Relaxed structures from a DFT study of Zn on Ga's site at the Ga core of the 30° Shockley partial in GaAs (F-43m)

They can include metastable forms and reference structures, such as a clean host or a free molecule. Learned potentials proposed many of the starting structures, and made any amorphous part.

The defect in the dipole's cell (As288Ga287Zn, charge +1), relaxed in r2SCAN:
576
Lattice="21.4436 -19.6645 0.9696 20.3312 19.6645 -0.8532 0 0 16.0337" pbc="T T T"
As 12.493 9.415 -0.366
Ga 28.724 10.222 -0.285
As 17.195 6.137 -0.188
As 24.153 6.121 -0.154
Ga 19.515 6.944 -0.156
Ga 26.46 6.934 -0.205
As 19.487 9.399 -0.171
As 26.427 9.387 -0.211
Ga 14.825 10.23 -0.24
Ga 21.804 10.209 -0.164
As 14.847 12.691 -0.215
Ga 24.114 13.478 -0.156
As 21.915 2.851 -0.072
Ga 17.261 3.684 -0.119
Ga 24.222 3.668 -0.097
As 21.804 12.665 -0.13
Ga 17.175 13.497 -0.143
As 24.139 15.934 -0.08
As 17.242 15.955 -0.052
Ga 22.029 0.398 0.046
Ga 19.571 16.777 -0.028
As 12.969 -0.455 0.142
Ga 15.215 0.416 0.053
Ga 26.863 -2.865 0.235
Ga 12.988 -2.916 0.288
As 31.641 -3.582 0.37
Ga 10.731 -6.306 0.471
Ga 31.604 -6.041 0.479
As 10.758 -3.896 0.476
As 8.393 -7.008 0.594
Ga 6.101 -2.899 0.717
Zn 33.97 -2.816 0.842
As 6.142 -0.425 0.857
Ga 3.904 0.447 0.965
As 41.223 -0.423 1.099
Ga 38.928 0.405 1.167
As 4.221 2.888 1.203
As 34.181 -0.395 1.335
Ga 6.583 3.692 1.265
As 6.639 6.149 1.368
Ga 34.491 3.744 1.513
As 34.531 6.189 1.548
Ga 8.984 6.937 1.555
Ga 11.329 10.273 1.61
As 11.428 2.812 1.681
As 32.194 2.993 1.684
As 13.689 6.136 1.717
Ga 29.912 6.992 1.677
As 29.893 9.433 1.696
As 9.583 -0.62 1.764
Ga 13.743 3.679 1.796
As 27.625 6.131 1.792
Ga 16.016 6.951 1.801
As 15.999 9.409 1.776
As 22.962 9.39 1.837
Ga 18.323 10.219 1.83
Ga 25.271 10.201 1.801
As 25.263 12.654 1.83
As 18.434 2.859 1.909
As 25.386 2.852 1.911
Ga 20.747 3.671 1.919
Ga 27.686 3.673 1.853
As 20.68 6.125 1.857
Ga 22.994 6.936 1.85
As 18.337 12.677 1.864
Ga 20.656 13.49 1.884
As 23.222 -0.42 2.048
As 30.063 -0.414 1.956
Ga 25.526 0.397 2.009
As 20.709 15.948 1.969
Ga 23.025 16.776 1.951
As 16.278 -0.414 2.114
Ga 11.766 0.399 2.075
Ga 18.577 0.409 2.07
As 18.731 -16.791 2.216
Ga 21.04 -15.957 2.176
As 21.043 -3.684 2.191
Ga 16.41 -2.868 2.218
Ga 23.358 -2.873 2.192
As 21.109 -13.501 2.256
Ga 16.501 -12.669 2.319
Ga 23.429 -12.682 2.263
As 16.506 -10.218 2.341
As 23.451 -10.226 2.291
Ga 18.815 -9.405 2.295
Ga 25.777 -9.413 2.332
As 18.791 -6.951 2.276
As 25.767 -6.957 2.305
Ga 21.104 -6.138 2.259
As 14.117 -3.703 2.308
As 28.047 -3.68 2.284
Ga 30.377 -2.841 2.288
Ga 14.157 -6.159 2.354
Ga 28.094 -6.135 2.372
Ga 9.557 -3.009 2.407
Ga 32.197 0.647 2.382
As 30.452 -10.252 2.479
Ga 11.878 -9.443 2.471
As 11.863 -6.999 2.497
As 32.795 -6.917 2.517
Ga 7.234 -6.201 2.613
As 7.252 -3.756 2.666
Ga 7.495 0.418 2.745
Ga 35.134 -6.113 2.751
As 35.189 -3.663 2.823
Ga 37.522 -2.901 2.939
As 2.834 -0.423 2.973
Ga 0.549 0.423 3.036
As 37.789 -0.439 3.157
Ga 35.504 0.384 3.258
As 7.797 2.831 3.257
As 35.624 2.869 3.48
Ga 10.171 3.592 3.607
As 10.165 6.076 3.591
Ga 33.382 6.987 3.57
As 12.493 9.413 3.641
Ga 31.089 3.841 3.698
As 31.054 6.258 3.687
Ga 12.492 6.938 3.695
Ga 28.738 10.222 3.72
As 14.927 2.857 3.844
As 28.846 2.855 3.845
As 17.189 6.129 3.821
Ga 26.468 6.945 3.801
As 19.489 9.398 3.836
As 26.433 9.398 3.795
Ga 14.825 10.224 3.77
Ga 21.807 10.211 3.844
As 14.846 12.688 3.795
As 21.92 2.854 3.933
Ga 17.253 3.673 3.893
Ga 24.224 3.668 3.909
As 24.161 6.124 3.852
Ga 19.511 6.941 3.853
As 21.817 12.67 3.876
Ga 17.174 13.492 3.871
Ga 24.13 13.488 3.851
As 24.183 15.948 3.924
Ga 22.064 0.401 4.043
Ga 28.925 0.37 3.975
As 17.243 15.951 3.972
Ga 19.565 16.776 3.989
As 19.768 -0.416 4.064
As 26.633 -0.424 4.057
Ga 15.057 0.412 4.087
As 22.186 -16.78 4.175
Ga 17.582 -15.957 4.235
Ga 24.515 -15.948 4.183
As 17.578 -3.689 4.219
As 24.53 -3.691 4.221
Ga 19.881 -2.869 4.186
As 12.732 -0.434 4.198
As 17.646 -13.499 4.308
As 24.587 -13.494 4.27
Ga 19.955 -12.679 4.268
Ga 26.92 -12.68 4.331
As 19.969 -10.223 4.296
As 26.953 -10.22 4.35
Ga 22.286 -9.408 4.292
As 15.329 -6.963 4.344
As 22.267 -6.953 4.272
Ga 17.633 -6.142 4.282
Ga 24.59 -6.145 4.295
Ga 12.941 -2.884 4.3
Ga 26.85 -2.871 4.252
As 13.052 -10.241 4.444
Ga 15.352 -9.413 4.357
As 29.302 -6.929 4.402
As 31.669 -3.578 4.383
Ga 29.288 -9.401 4.456
Ga 10.672 -6.143 4.488
Ga 31.635 -6.059 4.487
As 10.638 -3.662 4.499
As 8.385 -6.994 4.602
Ga 6.171 -2.9 4.718
Ga 34.065 -2.859 4.834
As 6.417 -0.436 4.815
Ga 4.092 0.421 4.936
Ga 32.256 0.644 4.868
As 41.156 -0.423 5.13
Ga 38.866 0.416 5.207
As 4.25 2.877 5.201
As 34.384 -0.436 5.289
Ga 6.599 3.682 5.259
As 6.649 6.142 5.364
Ga 34.511 3.756 5.495
As 34.539 6.196 5.557
Ga 8.989 6.936 5.556
Ga 11.33 10.261 5.619
As 11.386 2.788 5.712
As 32.232 2.97 5.651
As 13.676 6.118 5.73
Ga 29.906 7.001 5.716
As 29.891 9.439 5.717
Ga 13.723 3.654 5.814
Ga 27.677 3.678 5.832
As 27.62 6.135 5.8
Ga 16.008 6.937 5.809
As 15.997 9.397 5.783
As 22.961 9.388 5.844
Ga 18.323 10.209 5.836
Ga 25.27 10.196 5.811
As 25.258 12.647 5.844
As 18.439 2.859 5.914
As 25.379 2.853 5.921
Ga 20.751 3.671 5.926
As 20.682 6.125 5.863
Ga 22.995 6.934 5.855
As 18.343 12.668 5.869
Ga 20.662 13.487 5.888
Ga 23.037 16.782 5.946
As 30.244 -0.357 5.951
Ga 18.595 0.408 6.041
Ga 25.489 0.398 6.048
As 20.724 15.945 5.97
As 16.303 -0.419 6.06
As 23.196 -0.422 6.075
As 18.72 -16.785 6.229
Ga 21.034 -15.952 6.189
As 21.04 -3.685 6.206
Ga 16.411 -2.872 6.211
Ga 23.353 -2.874 6.205
As 21.106 -13.497 6.266
Ga 16.508 -12.665 6.326
Ga 23.426 -12.673 6.273
As 23.454 -10.218 6.299
Ga 18.816 -9.403 6.306
Ga 25.782 -9.404 6.342
As 18.789 -6.95 6.291
As 25.779 -6.946 6.313
Ga 14.162 -6.162 6.349
Ga 21.102 -6.139 6.271
As 14.119 -3.708 6.285
As 28.08 -3.66 6.285
Ga 30.411 -2.793 6.307
Ga 11.626 0.387 6.272
As 16.507 -10.215 6.354
Ga 11.878 -9.446 6.447
As 11.866 -7.004 6.439
Ga 28.11 -6.121 6.38
As 30.453 -10.254 6.486
As 32.791 -6.928 6.537
Ga 7.229 -6.213 6.632
Ga 9.525 -3.007 6.624
As 7.227 -3.773 6.712
Ga 35.131 -6.146 6.766
As 35.178 -3.685 6.883
As 2.874 -0.415 6.913
Ga 7.352 0.439 6.946
Ga 37.526 -2.881 6.951
Ga 0.584 0.425 6.994
As 37.707 -0.417 7.208
As 9.517 -0.613 7.254
Ga 35.405 0.437 7.348
As 7.759 2.857 7.286
As 35.601 2.898 7.493
Ga 10.149 3.609 7.629
As 10.155 6.087 7.603
Ga 33.373 6.993 7.578
Ga 31.091 3.724 7.685
As 31.073 6.178 7.686
Ga 12.489 6.938 7.705
As 12.494 9.41 7.651
Ga 28.724 10.222 7.732
As 28.818 2.879 7.844
As 17.196 6.133 7.828
Ga 26.46 6.934 7.813
As 19.489 9.397 7.845
As 26.427 9.386 7.806
Ga 14.829 10.216 7.776
As 14.856 12.678 7.802
Ga 29.006 0.432 7.916
As 14.948 2.855 7.85
As 21.915 2.852 7.944
Ga 17.262 3.682 7.897
Ga 24.222 3.669 7.92
As 24.153 6.122 7.863
Ga 19.516 6.942 7.861
Ga 21.805 10.207 7.852
As 21.807 12.663 7.886
Ga 17.186 13.488 7.874
Ga 24.116 13.478 7.861
As 24.142 15.933 7.936
As 26.703 -0.412 8.035
As 17.256 15.947 7.967
Ga 19.584 16.778 7.991
As 19.725 -0.414 8.082
Ga 15.215 0.415 8.07
Ga 22.029 0.399 8.062
As 22.195 -16.781 8.175
Ga 24.524 -15.951 8.181
As 17.56 -3.684 8.229
As 24.544 -3.684 8.225
Ga 19.866 -2.867 8.195
As 12.969 -0.455 8.159
Ga 17.578 -15.959 8.251
As 17.642 -13.501 8.319
As 24.591 -13.497 8.27
Ga 19.953 -12.68 8.279
Ga 26.925 -12.691 8.333
As 19.972 -10.224 8.305
Ga 22.289 -9.407 8.301
As 22.274 -6.952 8.28
Ga 17.62 -6.139 8.292
Ga 24.597 -6.139 8.301
Ga 12.988 -2.917 8.305
Ga 26.868 -2.862 8.252
As 26.954 -10.228 8.356
Ga 15.339 -9.412 8.366
As 15.313 -6.959 8.355
As 29.297 -6.935 8.414
As 31.643 -3.587 8.408
As 13.031 -10.221 8.453
Ga 29.288 -9.408 8.464
Ga 10.73 -6.306 8.488
Ga 31.628 -6.069 8.506
As 10.758 -3.896 8.492
As 8.393 -7.008 8.611
Ga 6.104 -2.899 8.733
Ga 33.998 -2.815 8.873
As 6.142 -0.425 8.874
Ga 3.904 0.447 8.983
As 41.226 -0.422 9.117
Ga 38.934 0.411 9.185
As 4.222 2.888 9.22
As 34.169 -0.374 9.317
Ga 6.584 3.692 9.282
As 6.638 6.148 9.385
Ga 34.491 3.741 9.531
As 34.53 6.185 9.564
Ga 8.984 6.934 9.572
Ga 11.33 10.257 9.63
As 11.427 2.811 9.698
As 32.194 2.984 9.701
As 13.689 6.133 9.735
Ga 29.911 6.992 9.695
As 29.893 9.432 9.714
As 9.583 -0.621 9.781
Ga 13.743 3.677 9.813
As 27.624 6.131 9.809
Ga 16.017 6.945 9.817
As 16.002 9.401 9.792
Ga 18.325 10.214 9.846
Ga 25.271 10.201 9.818
As 25.264 12.653 9.847
As 18.433 2.859 9.926
As 25.385 2.853 9.928
Ga 20.747 3.671 9.936
Ga 27.685 3.674 9.871
As 20.68 6.125 9.875
Ga 22.993 6.936 9.867
As 22.962 9.39 9.854
As 18.341 12.672 9.882
Ga 20.66 13.488 9.9
As 30.047 -0.417 9.974
Ga 25.524 0.399 10.027
As 20.717 15.945 9.987
Ga 23.03 16.776 9.968
As 16.277 -0.413 10.131
As 23.22 -0.42 10.065
Ga 11.766 0.398 10.092
Ga 18.577 0.409 10.087
As 18.732 -16.789 10.233
Ga 21.042 -15.955 10.194
As 21.042 -3.684 10.206
Ga 16.409 -2.867 10.235
Ga 23.357 -2.873 10.207
As 21.109 -13.501 10.273
Ga 16.5 -12.671 10.336
Ga 23.43 -12.682 10.28
As 23.452 -10.226 10.308
Ga 18.814 -9.406 10.311
Ga 25.778 -9.412 10.349
As 18.79 -6.952 10.293
As 25.769 -6.956 10.322
Ga 21.103 -6.138 10.275
As 14.117 -3.703 10.325
As 28.055 -3.681 10.299
Ga 30.38 -2.831 10.344
As 16.505 -10.22 10.358
Ga 14.157 -6.158 10.372
Ga 28.097 -6.137 10.394
Ga 9.558 -3.009 10.424
Ga 32.172 0.642 10.414
As 30.451 -10.255 10.498
Ga 11.877 -9.442 10.489
As 11.863 -6.999 10.514
As 32.794 -6.933 10.548
Ga 7.234 -6.201 10.63
As 7.252 -3.756 10.684
Ga 35.136 -6.151 10.765
Ga 7.495 0.418 10.762
As 35.19 -3.692 10.855
Ga 37.543 -2.897 10.948
As 2.834 -0.423 10.991
Ga 0.549 0.422 11.056
As 37.791 -0.44 11.171
Ga 35.504 0.357 11.293
As 7.797 2.83 11.274
As 35.619 2.85 11.49
Ga 10.171 3.591 11.624
As 10.164 6.075 11.609
Ga 33.381 6.984 11.586
Ga 31.088 3.836 11.715
As 31.054 6.253 11.704
Ga 12.492 6.935 11.713
As 12.494 9.408 11.662
Ga 28.737 10.223 11.737
As 17.189 6.129 11.84
Ga 26.467 6.946 11.818
As 26.433 9.398 11.812
Ga 14.827 10.218 11.783
As 14.848 12.676 11.811
As 14.927 2.857 11.861
As 28.844 2.852 11.863
Ga 17.253 3.674 11.911
Ga 24.223 3.669 11.927
As 24.16 6.124 11.869
Ga 19.511 6.941 11.871
As 19.489 9.397 11.854
Ga 21.806 10.211 11.861
As 21.817 12.669 11.895
Ga 17.175 13.489 11.886
Ga 24.13 13.488 11.869
As 24.183 15.948 11.942
Ga 28.919 0.368 12.002
As 21.919 2.854 11.95
As 17.241 15.947 11.985
Ga 19.563 16.773 12.001
As 19.767 -0.416 12.081
As 26.629 -0.427 12.074
Ga 15.057 0.412 12.105
Ga 22.064 0.401 12.06
As 22.185 -16.781 12.193
Ga 24.514 -15.949 12.2
As 17.578 -3.689 12.235
As 24.526 -3.693 12.233
Ga 19.88 -2.869 12.202
As 12.732 -0.434 12.215
Ga 17.577 -15.966 12.254
As 17.642 -13.507 12.324
As 24.586 -13.495 12.287
Ga 19.952 -12.683 12.285
Ga 26.919 -12.681 12.349
As 19.967 -10.226 12.313
Ga 22.284 -9.411 12.308
As 22.265 -6.956 12.288
Ga 17.633 -6.142 12.299
Ga 24.587 -6.147 12.31
Ga 12.941 -2.883 12.317
Ga 26.846 -2.874 12.267
As 26.952 -10.222 12.367
Ga 15.351 -9.414 12.373
As 15.329 -6.964 12.36
As 29.3 -6.933 12.423
As 31.66 -3.584 12.421
As 13.052 -10.243 12.461
Ga 29.287 -9.404 12.475
Ga 10.672 -6.142 12.505
Ga 31.633 -6.065 12.518
As 10.638 -3.662 12.517
As 8.384 -6.993 12.62
Ga 6.171 -2.9 12.736
As 6.417 -0.436 12.832
Ga 34.055 -2.871 12.882
Ga 32.251 0.628 12.901
Ga 4.091 0.42 12.954
As 41.152 -0.425 13.147
Ga 38.859 0.41 13.235
As 4.25 2.875 13.218
As 34.382 -0.447 13.322
Ga 6.598 3.681 13.275
As 6.648 6.141 13.381
Ga 34.51 3.744 13.509
As 34.537 6.187 13.572
Ga 8.988 6.935 13.573
Ga 11.327 10.267 13.637
As 11.386 2.789 13.73
As 32.23 2.96 13.667
As 13.676 6.118 13.748
Ga 29.906 7.002 13.732
As 29.891 9.439 13.733
Ga 13.723 3.655 13.831
Ga 27.676 3.678 13.849
As 27.619 6.135 13.817
Ga 16.007 6.941 13.827
As 15.995 9.401 13.802
Ga 25.27 10.197 13.828
As 18.439 2.859 13.932
As 25.379 2.852 13.938
Ga 20.751 3.671 13.943
As 20.682 6.125 13.881
Ga 22.995 6.935 13.872
As 22.96 9.388 13.862
Ga 18.321 10.212 13.854
As 25.257 12.647 13.862
As 18.339 12.671 13.888
Ga 20.658 13.488 13.905
As 30.238 -0.377 13.969
As 20.718 15.946 13.986
Ga 23.032 16.782 13.963
As 16.303 -0.419 14.077
As 23.195 -0.423 14.092
Ga 18.595 0.409 14.058
Ga 25.489 0.397 14.067
As 18.717 -16.789 14.247
Ga 21.031 -15.955 14.206
As 21.039 -3.686 14.222
Ga 16.412 -2.872 14.228
Ga 23.352 -2.875 14.221
As 21.103 -13.499 14.283
Ga 16.505 -12.669 14.342
Ga 23.423 -12.676 14.29
As 23.45 -10.221 14.316
Ga 18.814 -9.405 14.323
As 18.788 -6.952 14.307
As 25.772 -6.951 14.329
Ga 21.101 -6.14 14.287
As 14.12 -3.708 14.302
As 28.062 -3.666 14.295
Ga 11.626 0.388 14.289
As 16.506 -10.218 14.37
Ga 25.777 -9.408 14.359
Ga 14.162 -6.162 14.365
Ga 28.101 -6.126 14.399
Ga 30.395 -2.819 14.358
As 30.452 -10.256 14.504
Ga 11.878 -9.446 14.463
As 11.866 -7.004 14.455
As 32.791 -6.927 14.56
Ga 7.228 -6.213 14.649
Ga 9.524 -3.007 14.641
As 7.226 -3.772 14.73
Ga 35.134 -6.127 14.769
As 35.16 -3.692 14.911
As 2.873 -0.415 14.93
Ga 37.491 -2.898 14.956
Ga 0.582 0.422 15.01
Ga 7.352 0.439 14.962
As 37.694 -0.427 15.227
As 9.517 -0.613 15.271
As 7.759 2.857 15.303
Ga 35.388 0.431 15.407
As 35.602 2.899 15.511
Ga 10.149 3.61 15.646
As 10.155 6.088 15.62
Ga 33.374 6.99 15.593
Ga 31.09 3.724 15.7
As 31.073 6.178 15.701
Ga 12.488 6.943 15.722
Ga 29.012 0.43 15.938
As 14.948 2.855 15.868
As 28.818 2.878 15.86
As 19.725 -0.415 16.099
As 26.706 -0.414 16.052
As 22.193 -16.783 16.192
Ga 24.522 -15.953 16.198
As 17.561 -3.684 16.246
As 24.539 -3.685 16.242
Ga 19.867 -2.867 16.212
Ga 17.576 -15.959 16.268
As 17.642 -13.5 16.336
As 24.589 -13.499 16.286
Ga 19.953 -12.681 16.296
Ga 26.923 -12.693 16.35
As 19.971 -10.224 16.322
Ga 22.288 -9.408 16.318
As 22.272 -6.953 16.297
Ga 17.621 -6.139 16.309
Ga 24.594 -6.14 16.318
As 26.95 -10.232 16.373
Ga 15.34 -9.413 16.382
As 15.314 -6.959 16.372
As 29.289 -6.944 16.429
As 13.031 -10.223 16.469
Ga 29.281 -9.411 16.481
